Relaxed crystal structures

Ba3ThS7 (Imm2), relaxed in r2SCAN+rVV10:
{"group": "Imm2", "cell": {"a": 5.598, "b": 12.08, "c": 9.174}, "sites": [["Ba", "2a", 0, 0, 0], ["Ba", "4d", 0, 0.2598, 0.2962], ["Th", "2b", 0, 0.5, 0.912], ["S", "2a", 0, 0, 0.3517], ["S", "4c", 0.3128, 0, 0.7056], ["S", "4d", 0, 0.2688, 0.9522], ["S", "4d", 0, 0.4132, 0.6132]]}

Ba24Th7TiS56 (Amm2), relaxed in r2SCAN+rVV10:
{"group": "Amm2", "cell": {"a": 12.039, "b": 22.257, "c": 18.3}, "sites": [["Ti", "2a", 0, 0, 0.0014], ["Th", "2a", 0, 0, 0.499], ["Th", "4d", 0, 0.2469, 0.0004], ["Th", "4e", 0.5, 0.125, 0.2498], ["Th", "4e", 0.5, 0.1245, 0.7513], ["Ba", "2b", 0.5, 0, 0.0441], ["Ba", "2b", 0.5, 0, 0.5429], ["Ba", "4e", 0.5, 0.2495, 0.0437], ["Ba", "4d", 0, 0.1251, 0.2912], ["Ba", "4d", 0, 0.1228, 0.7972], ["Ba", "4c", 0.2378, 0, 0.1903], ["Ba", "4c", 0.2417, 0, 0.6903], ["Ba", "8f", 0.24, 0.2516, 0.1923], ["Ba", "8f", 0.259, 0.1261, 0.4415], ["Ba", "8f", 0.2561, 0.1219, 0.9441], ["S", "2b", 0.5, 0, 0.2197], ["S", "2b", 0.5, 0, 0.7193], ["S", "4e", 0.5, 0.2503, 0.2203], ["S", "4d", 0, 0.1257, 0.4683], ["S", "4d", 0, 0.1206, 0.974], ["S", "4e", 0.5, 0.0785, 0.3968], ["S", "4e", 0.5, 0.0763, 0.8975], ["S", "4e", 0.5, 0.1726, 0.3964], ["S", "4e", 0.5, 0.1704, 0.8982], ["S", "4d", 0, 0.0465, 0.1304], ["S", "4d", 0, 0.0472, 0.6474], ["S", "4d", 0, 0.2046, 0.1482], ["S", "4d", 0, 0.2013, 0.6465], ["S", "4c", 0.2165, 0, 0.022], ["S", "4c", 0.2311, 0, 0.5191], ["S", "8f", 0.2314, 0.249, 0.0205], ["S", "8f", 0.2678, 0.1253, 0.2692], ["S", "8f", 0.2677, 0.1231, 0.7712], ["S", "4c", 0.0872, 0, 0.3485], ["S", "4c", 0.0861, 0, 0.8734], ["S", "8f", 0.0871, 0.2512, 0.3505], ["S", "8f", 0.4128, 0.1244, 0.1004], ["S", "8f", 0.4129, 0.125, 0.6011]]}

Ba24PbTh7S56 (Amm2), relaxed in r2SCAN+rVV10:
{"group": "Amm2", "cell": {"a": 12.053, "b": 22.318, "c": 18.463}, "sites": [["Pb", "2a", 0, 0, 0.0102], ["Th", "2a", 0, 0, 0.5], ["Th", "4d", 0, 0.2481, 0], ["Th", "4e", 0.5, 0.1249, 0.251], ["Th", "4e", 0.5, 0.1249, 0.7496], ["Ba", "2b", 0.5, 0, 0.0441], ["Ba", "2b", 0.5, 0, 0.5437], ["Ba", "4e", 0.5, 0.2492, 0.0435], ["Ba", "4d", 0, 0.1255, 0.2961], ["Ba", "4d", 0, 0.1251, 0.7914], ["Ba", "4c", 0.2385, 0, 0.1953], ["Ba", "4c", 0.2398, 0, 0.6906], ["Ba", "8f", 0.24, 0.2495, 0.1915], ["Ba", "8f", 0.2597, 0.1258, 0.4427], ["Ba", "8f", 0.2569, 0.1236, 0.9404], ["S", "2b", 0.5, 0, 0.22], ["S", "2b", 0.5, 0, 0.7187], ["S", "4e", 0.5, 0.2497, 0.2192], ["S", "4d", 0, 0.126, 0.4709], ["S", "4d", 0, 0.1244, 0.9661], ["S", "4e", 0.5, 0.0785, 0.3972], ["S", "4e", 0.5, 0.0768, 0.8961], ["S", "4e", 0.5, 0.1725, 0.397], ["S", "4e", 0.5, 0.1706, 0.8968], ["S", "4d", 0, 0.0473, 0.155], ["S", "4d", 0, 0.0469, 0.645], ["S", "4d", 0, 0.2015, 0.1465], ["S", "4d", 0, 0.2046, 0.6456], ["S", "4c", 0.2286, 0, 0.022], ["S", "4c", 0.232, 0, 0.5196], ["S", "8f", 0.2317, 0.2485, 0.0202], ["S", "8f", 0.2694, 0.1256, 0.2717], ["S", "8f", 0.2692, 0.1252, 0.7693], ["S", "4c", 0.087, 0, 0.3525], ["S", "4c", 0.0859, 0, 0.8431], ["S", "8f", 0.0871, 0.2506, 0.3513], ["S", "8f", 0.413, 0.1242, 0.1011], ["S", "8f", 0.413, 0.1255, 0.6007]]}

Ba24YTh6PaS56 (Amm2), relaxed in r2SCAN+rVV10:
{"group": "Amm2", "cell": {"a": 12.05, "b": 22.302, "c": 18.333}, "sites": [["Pa", "2a", 0, 0, 0.0001], ["Y", "2a", 0, 0, 0.5011], ["Th", "4d", 0, 0.2527, 0.0002], ["Th", "4e", 0.5, 0.1253, 0.2499], ["Th", "4e", 0.5, 0.1244, 0.7502], ["Ba", "2b", 0.5, 0, 0.0436], ["Ba", "2b", 0.5, 0, 0.5435], ["Ba", "4e", 0.5, 0.2508, 0.0435], ["Ba", "4d", 0, 0.1253, 0.2947], ["Ba", "4d", 0, 0.1233, 0.7929], ["Ba", "4c", 0.2393, 0, 0.194], ["Ba", "4c", 0.2392, 0, 0.6886], ["Ba", "8f", 0.2402, 0.2509, 0.192], ["Ba", "8f", 0.2579, 0.1219, 0.4425], ["Ba", "8f", 0.2589, 0.1268, 0.9416], ["S", "2b", 0.5, 0, 0.2185], ["S", "2b", 0.5, 0, 0.7203], ["S", "4e", 0.5, 0.2501, 0.2197], ["S", "4d", 0, 0.1251, 0.4687], ["S", "4d", 0, 0.1207, 0.9741], ["S", "4e", 0.5, 0.077, 0.3955], ["S", "4e", 0.5, 0.0783, 0.898], ["S", "4e", 0.5, 0.1709, 0.3969], ["S", "4e", 0.5, 0.1722, 0.8969], ["S", "4d", 0, 0.0467, 0.1422], ["S", "4d", 0, 0.0471, 0.6453], ["S", "4d", 0, 0.204, 0.1469], ["S", "4d", 0, 0.202, 0.647], ["S", "4c", 0.2209, 0, 0.0189], ["S", "4c", 0.2315, 0, 0.5207], ["S", "8f", 0.2312, 0.2508, 0.0201], ["S", "8f", 0.2683, 0.1255, 0.2691], ["S", "8f", 0.2684, 0.1241, 0.7709], ["S", "4c", 0.0872, 0, 0.3507], ["S", "4c", 0.0865, 0, 0.8564], ["S", "8f", 0.0871, 0.2526, 0.3512], ["S", "8f", 0.4129, 0.1246, 0.0995], ["S", "8f", 0.4129, 0.125, 0.6014]]}

Ba24Th7PaSbS55 (Cm), relaxed in r2SCAN+rVV10:
{"group": "Cm", "cell": {"a": 18.387, "b": 22.375, "c": 12.072, "beta": 90.12}, "sites": [["Pa", "2a", -0.0004, 0, -0.0001], ["Sb", "2a", 0.3496, 0, 0.1146], ["S", "2a", 0.3525, 0, 0.908], ["Th", "2a", 0.5014, 0, -0.0002], ["Th", "4b", 0.0012, 0.2514, -0.0007], ["Th", "4b", 0.2485, 0.1255, 0.5001], ["Th", "4b", 0.7501, 0.1248, 0.5002], ["Ba", "2a", 0.0429, 0, 0.5052], ["Ba", "2a", 0.5441, 0, 0.4982], ["Ba", "4b", 0.0431, 0.2511, 0.5], ["Ba", "4b", 0.2937, 0.1267, 0.9985], ["Ba", "4b", 0.7949, 0.1242, -0.0006], ["Ba", "2a", 0.1855, 0, 0.2465], ["Ba", "2a", 0.1976, 0, 0.7649], ["Ba", "2a", 0.6943, 0, 0.2397], ["Ba", "2a", 0.6922, 0, 0.7586], ["Ba", "4b", 0.1915, 0.2516, 0.2407], ["Ba", "4b", 0.1915, 0.2513, 0.7595], ["Ba", "4b", 0.4405, 0.1233, 0.2575], ["Ba", "4b", 0.4405, 0.1222, 0.7405], ["Ba", "4b", 0.9418, 0.1273, 0.2601], ["Ba", "4b", 0.9421, 0.1267, 0.7408], ["S", "2a", 0.2173, 0, 0.5043], ["S", "2a", 0.7209, 0, 0.4997], ["S", "4b", 0.2188, 0.2505, 0.5006], ["S", "4b", 0.4722, 0.1266, -0.0027], ["S", "4b", 0.974, 0.1206, 0.0003], ["S", "4b", 0.3948, 0.0769, 0.4989], ["S", "4b", 0.8975, 0.0788, 0.5003], ["S", "4b", 0.3961, 0.1706, 0.4999], ["S", "4b", 0.8966, 0.1724, 0.5006], ["S", "4b", 0.1405, 0.0466, 0.0026], ["S", "4b", 0.6497, 0.0468, -0.0009], ["S", "4b", 0.1472, 0.204, 0], ["S", "4b", 0.6474, 0.2023, -0.0004], ["S", "2a", 0.0142, 0, 0.2213], ["S", "2a", 0.0197, 0, 0.7796], ["S", "2a", 0.5273, 0, 0.2332], ["S", "2a", 0.5234, 0, 0.7676], ["S", "4b", 0.0202, 0.2508, 0.2308], ["S", "4b", 0.0198, 0.2509, 0.7682], ["S", "4b", 0.2658, 0.128, 0.2721], ["S", "4b", 0.2684, 0.127, 0.7316], ["S", "4b", 0.7716, 0.1246, 0.2687], ["S", "4b", 0.7713, 0.1245, 0.7314], ["S", "2a", 0.8559, 0, 0.0837], ["S", "2a", 0.856, 0, 0.9111], ["S", "4b", 0.3524, 0.2522, 0.0866], ["S", "4b", 0.3526, 0.2526, 0.9125], ["S", "4b", 0.098, 0.1243, 0.4145], ["S", "4b", 0.0983, 0.1251, 0.5884], ["S", "4b", 0.6013, 0.1248, 0.4132], ["S", "4b", 0.6014, 0.1247, 0.5871]]}

Ba23YBiTh7S56 (Amm2), relaxed in r2SCAN+rVV10:
{"group": "Amm2", "cell": {"a": 12.072, "b": 22.282, "c": 18.305}, "sites": [["Bi", "2b", 0.5, 0, 0.0601], ["Y", "2a", 0, 0, 0.5014], ["Th", "2a", 0, 0, 0.0017], ["Th", "4d", 0, 0.2515, -0.0008], ["Th", "4e", 0.5, 0.1276, 0.2494], ["Th", "4e", 0.5, 0.1232, 0.751], ["Ba", "2b", 0.5, 0, 0.5438], ["Ba", "4e", 0.5, 0.2499, 0.0419], ["Ba", "4d", 0, 0.1251, 0.2951], ["Ba", "4d", 0, 0.1237, 0.793], ["Ba", "4c", 0.2363, 0, 0.195], ["Ba", "4c", 0.2377, 0, 0.6891], ["Ba", "8f", 0.2381, 0.252, 0.1917], ["Ba", "8f", 0.2569, 0.1222, 0.4428], ["Ba", "8f", 0.2588, 0.1238, 0.9416], ["S", "2b", 0.5, 0, 0.2087], ["S", "2b", 0.5, 0, 0.7198], ["S", "4e", 0.5, 0.2492, 0.217], ["S", "4d", 0, 0.125, 0.4689], ["S", "4d", 0, 0.1247, 0.9707], ["S", "4e", 0.5, 0.0757, 0.3939], ["S", "4e", 0.5, 0.0756, 0.9018], ["S", "4e", 0.5, 0.1697, 0.3966], ["S", "4e", 0.5, 0.1697, 0.8984], ["S", "4d", 0, 0.047, 0.1479], ["S", "4d", 0, 0.0471, 0.6449], ["S", "4d", 0, 0.204, 0.1467], ["S", "4d", 0, 0.2019, 0.6461], ["S", "4c", 0.2334, 0, 0.0237], ["S", "4c", 0.2325, 0, 0.5207], ["S", "8f", 0.2326, 0.2496, 0.0197], ["S", "8f", 0.2707, 0.126, 0.2686], ["S", "8f", 0.2699, 0.1241, 0.7707], ["S", "4c", 0.0869, 0, 0.3521], ["S", "4c", 0.0869, 0, 0.8525], ["S", "8f", 0.0869, 0.2512, 0.3496], ["S", "8f", 0.4132, 0.1186, 0.0968], ["S", "8f", 0.4131, 0.1257, 0.6015]]}

Ba23YBiTh7S56 (Cm), relaxed in r2SCAN+rVV10:
{"group": "Cm", "cell": {"a": 18.299, "b": 22.333, "c": 12.082, "beta": 90.34}, "sites": [["Ba", "2a", 0, 0, 0], ["Ba", "2a", 0.0012, 0, 0.5239], ["Ba", "2a", 0.1464, 0, 0.2622], ["Ba", "2a", 0.4853, 0, 0.5318], ["Ba", "2a", 0.5029, 0, 0.0059], ["Ba", "4b", 0.1478, 0.2488, 0.2612], ["Ba", "4b", 0.2463, 0.3752, 0.0226], ["Ba", "4b", 0.2473, 0.1211, 0.0197], ["Ba", "4b", 0.2477, 0.1222, 0.5054], ["Ba", "4b", 0.2504, 0.3731, 0.5038], ["Ba", "4b", 0.3952, 0.1252, 0.765], ["Ba", "4b", 0.397, 0.3761, 0.7621], ["Ba", "4b", 0.4981, 0.2521, 0.5253], ["Ba", "4b", 0.4987, 0.2516, 0.0028], ["Y", "2a", 0.1882, 0, 0.7628], ["Bi", "2a", 0.6346, 0, 0.3035], ["Th", "2a", 0.6891, 0, 0.7658], ["Th", "4b", 0.1908, 0.2478, 0.7627], ["Th", "4b", 0.4388, 0.3767, 0.2624], ["Th", "4b", 0.4414, 0.1276, 0.2617], ["S", "2a", 0.1683, 0, 0.9945], ["S", "2a", 0.1699, 0, 0.5301], ["S", "2a", 0.336, 0, 0.6782], ["S", "2a", 0.3396, 0, 0.8518], ["S", "2a", 0.4838, 0, 0.2712], ["S", "2a", 0.6605, 0, 0.5161], ["S", "2a", 0.6725, 0, 0.9869], ["S", "2a", 0.8364, 0, 0.6674], ["S", "2a", 0.8384, 0, 0.8411], ["S", "2a", 0.9696, 0, 0.262], ["S", "4b", 0.0431, 0.453, 0.7632], ["S", "4b", 0.0437, 0.2019, 0.764], ["S", "4b", 0.0435, 0.2958, 0.7639], ["S", "4b", 0.0447, 0.047, 0.7621], ["S", "4b", 0.0879, 0.1251, 0.175], ["S", "4b", 0.0878, 0.3742, 0.1671], ["S", "4b", 0.0888, 0.125, 0.3486], ["S", "4b", 0.0976, 0.3806, 0.3391], ["S", "4b", 0.17, 0.2498, 0.5296], ["S", "4b", 0.1712, 0.2487, 0.994], ["S", "4b", 0.219, 0.3754, 0.7609], ["S", "4b", 0.2212, 0.1248, 0.7623], ["S", "4b", 0.2884, 0.4233, 0.263], ["S", "4b", 0.292, 0.3294, 0.2633], ["S", "4b", 0.2937, 0.1691, 0.2621], ["S", "4b", 0.2967, 0.0753, 0.2631], ["S", "4b", 0.3402, 0.2509, 0.6753], ["S", "4b", 0.3407, 0.2515, 0.8488], ["S", "4b", 0.4181, 0.3758, 0.0318], ["S", "4b", 0.4201, 0.3757, 0.4927], ["S", "4b", 0.4212, 0.1249, 0.0324], ["S", "4b", 0.4222, 0.1269, 0.4917], ["S", "4b", 0.4716, 0.25, 0.2649]]}

TlBa22BiTh8S56 (Cm), relaxed in r2SCAN+rVV10:
{"group": "Cm", "cell": {"a": 18.306, "b": 22.373, "c": 12.092, "beta": 90.57}, "sites": [["Tl", "2a", -0.0012, 0, 0.0045], ["Ba", "2a", 0.0007, 0, 0.5225], ["Ba", "2a", 0.1432, 0, 0.2535], ["Ba", "2a", 0.4869, 0, 0.53], ["Ba", "2a", 0.5033, 0, 0.0067], ["Ba", "4b", 0.1476, 0.25, 0.2621], ["Ba", "4b", 0.2465, 0.3762, 0.0247], ["Ba", "4b", 0.2473, 0.1243, 0.0217], ["Ba", "4b", 0.2478, 0.1248, 0.5018], ["Ba", "4b", 0.2522, 0.3742, 0.5052], ["Ba", "4b", 0.3959, 0.1262, 0.7641], ["Ba", "4b", 0.3983, 0.3773, 0.7675], ["Ba", "4b", 0.4976, 0.2528, 0.5252], ["Ba", "4b", 0.499, 0.2513, 0.0042], ["Th", "2a", 0.19, 0, 0.7624], ["Bi", "2a", 0.6355, 0, 0.3034], ["Th", "2a", 0.6886, 0, 0.766], ["Th", "4b", 0.1907, 0.2503, 0.7627], ["Th", "4b", 0.4393, 0.3773, 0.2606], ["Th", "4b", 0.4413, 0.1275, 0.2617], ["S", "2a", 0.1739, 0, 0.992], ["S", "2a", 0.1724, 0, 0.5283], ["S", "2a", 0.3391, 0, 0.6755], ["S", "2a", 0.3421, 0, 0.8489], ["S", "2a", 0.4835, 0, 0.2705], ["S", "2a", 0.661, 0, 0.5162], ["S", "2a", 0.6718, 0, 0.987], ["S", "2a", 0.8348, 0, 0.6677], ["S", "2a", 0.8366, 0, 0.8414], ["S", "2a", 0.9694, 0, 0.2651], ["S", "4b", 0.0423, 0.4531, 0.7631], ["S", "4b", 0.0445, 0.2022, 0.7649], ["S", "4b", 0.0431, 0.2959, 0.764], ["S", "4b", 0.0453, 0.0468, 0.7599], ["S", "4b", 0.0884, 0.1266, 0.1744], ["S", "4b", 0.0874, 0.3748, 0.1675], ["S", "4b", 0.0902, 0.1257, 0.3479], ["S", "4b", 0.0974, 0.3812, 0.3395], ["S", "4b", 0.1697, 0.2511, 0.5303], ["S", "4b", 0.1715, 0.2501, 0.9936], ["S", "4b", 0.219, 0.3757, 0.7618], ["S", "4b", 0.2214, 0.1257, 0.7612], ["S", "4b", 0.2884, 0.424, 0.2647], ["S", "4b", 0.2915, 0.3303, 0.2657], ["S", "4b", 0.2941, 0.1704, 0.2617], ["S", "4b", 0.2953, 0.0766, 0.2626], ["S", "4b", 0.3398, 0.2517, 0.675], ["S", "4b", 0.3407, 0.2516, 0.8485], ["S", "4b", 0.4161, 0.3721, 0.0341], ["S", "4b", 0.4212, 0.3759, 0.493], ["S", "4b", 0.4205, 0.1246, 0.032], ["S", "4b", 0.4219, 0.1268, 0.4918], ["S", "4b", 0.4717, 0.2496, 0.2658]]}
